Relaxed structures: ZnPS3 on ZrS2

In the stack, the two sheets are strained by up to about 3% to share a cell.

The stack (P6S32Zn6Zr7), relaxed in r2SCAN+rVV10:
51
Lattice="10.0157 0 0 -5.0079 8.6739 0 0 0 23.5126" pbc="T T F"
S 0.716 2.063 7.049
S 7.153 3.299 7.05
S 3.578 4.544 7.05
S -3.581 7.02 7.05
S 2.862 8.262 7.049
S 4.288 0.827 7.051
S -0.002 5.781 7.051
Zr 10.014 -0.001 8.443
Zr 6.439 1.238 8.441
Zr 2.858 2.477 8.442
Zr -0.717 3.715 8.442
Zr 5.723 4.957 8.442
Zr 2.147 6.194 8.44
Zr -1.433 7.434 8.44
S 2.145 0.414 9.834
S 8.586 1.651 9.837
S 5.009 2.891 9.838
S 1.425 4.125 9.831
S -2.151 5.373 9.829
S 4.29 6.607 9.835
S 0.719 7.845 9.824
S 0.316 2.107 13.282
S 3.634 2.087 13.285
S 6.998 2.089 13.283
S -1.366 4.976 13.293
S 1.997 4.986 13.294
S 5.32 4.998 13.282
S -3.017 7.864 13.291
S 0.308 7.892 13.302
S 3.634 7.875 13.285
P 0.31 0.167 13.809
P 5.317 3.058 13.808
P 0.312 5.949 13.817
Zn 3.655 0.172 14.918
Zn 6.995 0.172 14.918
Zn -1.352 3.063 14.917
Zn 1.986 3.062 14.916
Zn -3.023 5.955 14.917
Zn 3.655 5.955 14.916
P 0.311 0.168 16.008
P 5.319 3.059 16.007
P 0.312 5.95 16.013
S 1.991 1.136 16.535
S 5.319 1.12 16.536
S 8.648 1.138 16.536
S 0.312 4.01 16.537
S 3.64 4.029 16.536
S 6.998 4.028 16.534
S -1.368 6.919 16.538
S 1.992 6.92 16.537
S 5.318 6.903 16.536
